Relaxed surfaces of C6B5N5 (Cc)

Miller indices refer to the conventional cell with roughly a = 7.5 Å, b = 39.8 Å, c = 4.3 Å, beta = 111.8°. A slab's termination, or an adsorbate's site, needn't be the most stable one. Unless it was free, the lattice is the bulk crystal's, which may come from another functional.

A (100) slab (60 B, 72 C and 60 N atoms), relaxed in r2SCAN with the first 64 atoms held:
192
Lattice="4.3002 0 0 0 39.785 0 0 0 20.3316" pbc="T T F"
C 1.379 14.382 10.146
C 4.238 14.365 10.146
C 2.088 15.607 10.125
C 3.517 15.592 10.125
C 1.366 16.833 10.108
C 4.237 16.826 10.108
C 2.083 18.056 10.096
C 3.519 18.051 10.096
C 1.365 19.28 10.09
C 4.236 19.276 10.09
C 2.086 20.509 10.09
C 3.516 20.505 10.09
C 1.368 21.734 10.096
C 4.233 21.729 10.096
C 2.087 22.959 10.108
C 3.516 22.952 10.108
C 1.367 24.193 10.125
C 4.238 24.178 10.125
C 2.088 25.42 10.146
C 3.529 25.403 10.146
N 1.994 0.626 10.184
B 3.43 0.626 10.186
B 1.28 1.877 10.192
N 4.144 1.878 10.19
N 1.995 3.129 10.202
B 3.43 3.129 10.204
B 1.281 4.378 10.219
N 4.145 4.382 10.218
N 1.996 5.632 10.231
B 3.431 5.631 10.232
B 1.283 6.877 10.242
N 4.147 6.888 10.242
N 1.999 8.133 10.239
B 3.435 8.136 10.237
B 1.285 9.376 10.229
N 4.15 9.399 10.227
N 1.999 10.627 10.214
B 3.429 10.647 10.213
B 1.302 11.879 10.195
N 4.158 11.914 10.193
C 3.499 13.148 10.169
C 2.093 13.169 10.169
C 1.348 26.637 10.169
C 4.243 26.616 10.169
N 2.008 27.871 10.193
B 3.453 27.906 10.195
B 1.279 29.138 10.213
N 4.149 29.158 10.214
N 2 30.386 10.227
B 3.435 30.409 10.229
B 1.284 31.649 10.237
N 4.149 31.652 10.239
N 1.997 32.897 10.242
B 3.433 32.908 10.242
B 1.281 34.154 10.232
N 4.146 34.153 10.231
N 1.995 35.403 10.218
B 3.431 35.407 10.219
B 1.28 36.656 10.204
N 4.145 36.656 10.202
N 1.994 37.907 10.19
B 3.43 37.908 10.192
B 1.28 39.159 10.186
N 4.144 39.159 10.184
C 0.671 0.616 6.556
C 2.101 0.613 6.556
C 2.818 1.836 6.566
C 4.255 1.842 6.566
C 0.673 3.066 6.586
C 2.102 3.059 6.585
C 2.824 4.285 6.614
C 4.253 4.3 6.614
C 0.674 5.527 6.649
C 2.116 5.509 6.648
C 2.824 34.258 6.649
C 4.266 34.276 6.648
C 0.674 35.5 6.614
C 2.103 35.485 6.614
C 2.823 36.719 6.586
C 4.252 36.726 6.585
C 0.668 37.949 6.566
C 2.105 37.943 6.566
C 2.821 39.169 6.556
C 4.251 39.172 6.556
C 2.83 6.722 6.687
C 4.235 6.742 6.687
N 0.596 7.977 6.725
B 2.04 8.012 6.727
N 2.739 14.26 6.73
B 4.175 14.259 6.736
N 0.589 15.509 6.713
B 2.025 15.513 6.715
N 2.739 16.763 6.696
B 4.175 16.763 6.699
N 0.589 18.014 6.684
B 2.025 18.015 6.688
N 2.739 19.267 6.679
B 4.175 19.266 6.682
N 0.589 20.518 6.679
B 2.025 20.519 6.682
N 2.739 21.771 6.684
B 4.175 21.77 6.688
N 0.589 23.022 6.696
B 2.025 23.022 6.699
N 2.739 24.276 6.713
B 4.175 24.272 6.715
N 0.589 25.525 6.73
B 2.025 25.526 6.736
N 2.746 31.808 6.725
B 4.19 31.773 6.727
C 2.085 33.043 6.687
C 0.68 33.063 6.687
B 4.169 9.242 6.753
N 2.738 9.263 6.756
N 0.59 10.492 6.767
B 2.025 10.513 6.767
N 2.74 11.758 6.768
B 4.176 11.753 6.765
N 0.589 13.003 6.754
B 2.025 13.012 6.756
N 2.739 26.782 6.754
B 4.175 26.773 6.756
N 0.59 28.027 6.768
B 2.025 28.032 6.765
N 2.74 29.293 6.767
B 4.175 29.272 6.767
N 0.588 30.522 6.756
B 2.018 30.543 6.753
C 0.601 0.613 13.606
C 3.471 0.616 13.606
C 1.318 1.836 13.609
C 2.755 1.842 13.61
C 0.602 3.059 13.616
C 3.473 3.067 13.615
C 1.323 4.286 13.623
C 2.753 4.301 13.624
C 0.616 5.51 13.633
C 3.474 5.528 13.632
C 1.329 6.724 13.641
C 2.735 6.744 13.641
B 0.539 8.014 13.648
N 3.395 7.979 13.648
N 1.245 31.805 13.648
B 2.689 31.771 13.648
C 0.585 33.041 13.641
C 3.479 33.061 13.641
C 1.324 34.257 13.632
C 2.766 34.275 13.633
C 0.603 35.484 13.624
C 3.474 35.499 13.623
C 1.323 36.718 13.615
C 2.752 36.726 13.616
C 0.605 37.943 13.61
C 3.469 37.949 13.609
C 1.321 39.169 13.606
C 2.751 39.172 13.606
B 2.666 9.245 13.658
N 1.236 9.265 13.659
B 0.522 10.515 13.674
N 3.387 10.494 13.672
N 1.236 11.76 13.693
B 2.672 11.754 13.693
B 0.521 13.013 13.714
N 3.385 13.004 13.717
N 1.234 14.26 13.733
B 2.67 14.259 13.727
B 0.519 15.513 13.736
N 3.384 15.51 13.739
N 1.233 16.763 13.741
B 2.669 16.763 13.738
B 0.519 18.015 13.738
N 3.383 18.014 13.74
N 1.233 19.267 13.739
B 2.668 19.266 13.737
B 0.518 20.519 13.737
N 3.383 20.518 13.739
N 1.233 21.771 13.74
B 2.669 21.77 13.738
B 0.519 23.022 13.738
N 3.383 23.022 13.741
N 1.234 24.275 13.739
B 2.669 24.272 13.736
B 0.52 25.526 13.727
N 3.384 25.525 13.733
N 1.235 26.781 13.717
B 2.671 26.772 13.714
B 0.522 28.031 13.693
N 3.386 28.025 13.693
N 1.237 29.291 13.672
B 2.672 29.27 13.674
B 0.516 30.54 13.658
N 3.386 30.52 13.659

A (010) slab (20 B, 24 C and 20 N atoms), relaxed in r2SCAN:
64
Lattice="4.3002 0 0 -1.5646 6.9992 0 0 0 31.977" pbc="T T F"
N 2.751 0.147 6.513
N -0.17 3.647 6.623
B 3.992 0.162 6.884
B 1.062 3.647 7.022
B 2.097 0.144 7.784
N 0.653 0.159 7.862
B 3.491 3.606 7.905
N 2.034 3.611 8.02
N 2.788 0.133 9.089
B 4.222 0.138 9.133
C -0.043 3.56 9.253
C 1.364 3.562 9.27
B 2.079 0.107 10.349
N 0.644 0.107 10.364
C -0.751 3.52 10.474
C 2.109 3.52 10.472
N 2.792 0.076 11.603
B 4.227 0.077 11.614
C -0.043 3.482 11.7
C 1.387 3.482 11.694
N 0.641 0.046 12.861
B 2.077 0.048 12.857
C -0.764 3.452 12.928
C 2.107 3.452 12.925
N 2.791 0.023 14.109
B 4.227 0.026 14.113
C 1.389 3.431 14.149
C -0.047 3.43 14.151
N 0.641 0.011 15.364
B 2.077 0.014 15.362
C -0.764 3.419 15.375
C 2.106 3.419 15.373
N 2.791 0.011 16.613
B 4.227 0.014 16.615
C -0.044 3.419 16.604
C 1.386 3.419 16.602
C -0.761 3.431 17.828
C 2.103 3.43 17.826
N 0.641 0.023 17.868
B 2.077 0.026 17.864
C 1.386 3.452 19.049
N 2.791 0.046 19.116
B 4.227 0.048 19.12
C -0.043 3.452 19.052
C -0.763 3.482 20.284
C 2.107 3.482 20.277
N 0.642 0.076 20.374
B 2.077 0.077 20.363
C -0.041 3.52 21.505
C 1.399 3.52 21.503
N 2.794 0.107 21.613
B 4.229 0.107 21.628
C -0.786 3.562 22.707
C 2.107 3.56 22.724
B 2.072 0.138 22.844
N 0.638 0.133 22.888
N -0.116 3.611 23.957
N 2.803 0.159 24.115
B 1.341 3.606 24.072
B 4.247 0.144 24.193
B 3.212 3.647 24.955
B 1.842 0.162 25.093
N 1.98 3.647 25.354
N 0.601 0.147 25.464

A (110) slab (40 B, 48 C and 40 N atoms), relaxed in r2SCAN with the first 48 atoms held:
128
Lattice="4.3002 0 0 1.3678 20.198 0 0 0 26.735" pbc="T T F"
C 0.72 5.447 10.858
C 2.162 5.43 10.861
C 4.299 4.235 11.05
C 2.87 4.22 11.052
C 0.719 3.017 11.246
C 2.148 3.01 11.247
C 2.866 1.803 11.448
C 4.301 1.809 11.447
C 0.718 0.6 11.653
C 2.148 0.597 11.654
C 1.365 19.588 11.866
C 4.236 19.585 11.866
C 2.083 18.384 12.084
C 3.519 18.378 12.085
C 1.366 17.181 12.308
C 4.237 17.174 12.309
C 2.088 15.977 12.537
C 3.517 15.962 12.54
C 1.379 14.774 12.77
C 4.238 14.757 12.773
C 2.093 13.583 13.003
C 3.499 13.563 13.007
N 4.158 12.351 13.244
B 1.302 12.317 13.252
N 1.999 11.088 13.488
B 3.429 11.107 13.483
B 1.285 9.858 13.719
N 4.15 9.88 13.714
N 1.999 8.635 13.944
B 3.435 8.639 13.942
B 1.283 7.399 14.165
N 4.147 7.41 14.163
N 1.996 6.171 14.37
B 3.431 6.17 14.371
B 1.281 4.934 14.575
N 4.145 4.938 14.573
N 1.995 3.701 14.775
B 3.43 3.701 14.777
B 1.28 2.466 14.982
N 4.144 2.467 14.98
N 1.994 1.232 15.191
B 3.43 1.233 15.193
B 1.28 0 15.41
N 4.144 0 15.408
N 3.362 18.965 15.63
B 4.798 18.967 15.632
N 1.212 17.735 15.86
B 2.648 17.736 15.861
B 4.748 9.62 6.815
N 3.511 10.005 6.77
N 1.415 8.661 6.943
B 2.859 8.737 6.938
B 0.684 7.4 7.123
N 3.55 7.448 7.116
N 1.407 6.184 7.296
B 2.843 6.197 7.298
B 0.689 4.944 7.48
N 3.555 4.957 7.471
N 1.405 3.713 7.663
B 2.841 3.716 7.666
B 0.69 2.476 7.862
N 3.555 2.48 7.857
N 1.404 1.243 8.061
B 2.84 1.243 8.065
B 0.69 0.009 8.276
N 3.554 0.01 8.272
N 2.772 18.975 8.49
B 4.208 18.975 8.493
B 2.058 17.744 8.718
N 4.922 17.743 8.715
N 2.772 16.513 8.946
B 4.208 16.514 8.949
B 2.058 15.286 9.186
N 4.923 15.284 9.185
N 2.774 14.058 9.426
B 4.209 14.057 9.427
B 2.061 12.836 9.673
N 4.925 12.825 9.669
N 2.776 11.607 9.92
B 4.21 11.599 9.899
B 2.064 10.382 10.118
N 4.929 10.357 10.119
N 2.778 9.145 10.319
B 4.209 9.126 10.316
N 0.638 7.872 10.502
B 2.084 7.908 10.5
C 2.874 6.63 10.682
C 4.281 6.651 10.68
N 3.363 16.504 16.091
B 4.798 16.507 16.089
N 1.213 15.275 16.315
B 2.649 15.274 16.314
N 3.365 14.038 16.536
B 4.8 14.047 16.531
N 1.216 12.81 16.74
B 2.651 12.806 16.746
N 3.368 11.561 16.948
B 4.803 11.584 16.944
N 1.217 10.349 17.15
B 2.647 10.331 17.154
N 3.376 9.081 17.361
B 4.821 9.116 17.355
C 1.311 7.843 17.568
C 2.717 7.864 17.564
C 0.598 6.645 17.768
C 3.456 6.662 17.764
C 1.306 5.437 17.969
C 2.736 5.453 17.966
C 0.584 4.228 18.173
C 3.456 4.235 18.171
C 1.302 3.021 18.377
C 2.738 3.027 18.377
C 0.586 1.816 18.585
C 3.455 1.819 18.584
C 1.306 0.606 18.797
C 2.735 0.609 18.796
C 1.957 19.597 19.011
C 4.822 19.6 19.01
C 2.675 18.391 19.226
C 4.105 18.396 19.226
C 1.955 17.179 19.443
C 4.829 17.19 19.44
C 2.677 15.97 19.655
C 4.112 15.983 19.654
C 1.956 14.751 19.865
C 4.86 14.784 19.862
B 3.864 13.738 20.038
N 2.58 13.54 20.069

A (130) slab (40 B, 48 C and 40 N atoms), relaxed in r2SCAN with the first 48 atoms held:
128
Lattice="4.3002 0 0 -0.1968 22.493 0 0 0 25.308" pbc="T T F"
N 1.41 2.284 10.472
B 2.845 2.281 10.475
N 0.632 9.327 10.723
B 2.067 9.348 10.714
C -0.063 16.504 10.757
C 1.366 16.511 10.754
B 0.695 1.169 11.045
N 3.559 1.169 11.044
N 2.781 8.234 11.285
B 4.212 8.216 11.293
C 2.088 15.435 11.341
C 3.517 15.421 11.348
N 1.409 0.057 11.616
B 2.844 0.056 11.619
N 0.64 7.087 11.867
B 2.085 7.119 11.852
C -0.062 14.346 11.94
C 1.379 14.362 11.931
B 0.497 21.44 12.197
N 3.362 21.439 12.196
C -0.019 5.984 12.422
C 2.875 5.966 12.432
C 2.093 13.299 12.518
C 3.499 13.281 12.528
N 1.212 20.332 12.78
B 2.648 20.333 12.782
C 0.72 4.897 12.969
C 2.162 4.882 12.978
B 1.302 12.17 13.143
N 4.158 12.2 13.125
B 0.498 19.23 13.371
N 3.362 19.228 13.37
C -0.001 3.802 13.523
C 2.87 3.788 13.53
N 1.999 11.073 13.744
B 3.429 11.09 13.734
N 1.212 18.127 13.965
B 2.648 18.128 13.966
C 0.719 2.703 14.084
C 2.148 2.696 14.088
B 1.285 9.973 14.342
N 4.15 9.992 14.329
C 0.001 1.614 14.645
C 2.866 1.609 14.648
B 0.498 17.03 14.562
N 3.363 17.026 14.563
N 1.999 8.878 14.93
B 3.435 8.88 14.927
N 2.733 17.146 6.542
B 3.97 16.802 6.719
C 2.381 1.516 6.821
C 3.611 1.51 6.823
N 1.367 9.077 7.059
B 2.081 16.019 7.141
B 2.604 8.722 7.216
N 0.637 15.946 7.174
C 0.15 0.519 7.322
C 1.546 0.52 7.321
B 0.714 7.924 7.61
N 3.571 7.851 7.637
B -0.093 14.83 7.781
N 2.773 14.87 7.757
C 2.088 21.917 7.877
C 3.515 21.917 7.878
B 2.84 6.712 8.205
N 1.406 6.756 8.185
N 0.63 13.748 8.369
B 2.065 13.763 8.359
C -0.062 20.827 8.44
C 1.364 20.827 8.44
B 0.698 5.626 8.752
N 3.563 5.615 8.759
B -0.087 12.652 8.97
N 2.779 12.659 8.956
C 2.085 19.743 9.011
C 3.516 19.742 9.011
N 1.41 4.512 9.323
B 2.846 4.5 9.332
N 0.629 11.559 9.577
B 2.064 11.563 9.556
C -0.064 18.663 9.588
C 1.367 18.665 9.587
B 0.695 3.396 9.9
N 3.56 3.395 9.905
B -0.083 10.449 10.146
N 2.781 10.454 10.144
C 2.086 17.586 10.168
C 3.517 17.581 10.172
C 0.718 0.531 15.219
C 2.147 0.528 15.219
N 1.213 15.923 15.156
B 2.648 15.928 15.153
B 1.284 7.766 15.519
N 4.148 7.779 15.51
B 0.5 14.82 15.739
N 3.365 14.82 15.741
C 2.669 21.941 15.802
C 4.101 21.943 15.803
N 1.997 6.651 16.08
B 3.431 6.667 16.085
N 1.215 13.697 16.31
B 2.65 13.717 16.309
C 0.518 20.869 16.385
C 1.952 20.868 16.385
B 1.283 5.543 16.668
N 4.148 5.56 16.661
B 0.503 12.589 16.886
N 3.368 12.599 16.88
C 2.672 19.791 16.968
C 4.098 19.792 16.968
N 1.991 4.422 17.242
B 3.424 4.464 17.222
B 2.639 11.512 17.435
N 1.209 11.458 17.462
C 0.521 18.711 17.551
C 1.949 18.711 17.551
B 1.298 3.256 17.823
N 4.155 3.33 17.795
B 0.527 10.299 18.047
N 3.38 10.37 18.012
C 2.686 17.63 18.133
C 4.085 17.63 18.133
B 3.188 2.46 18.221
N 1.951 2.107 18.381
C 2.478 9.511 18.444
C 1.317 9.125 18.625
C 0.618 16.648 18.659
C 1.849 16.653 18.658
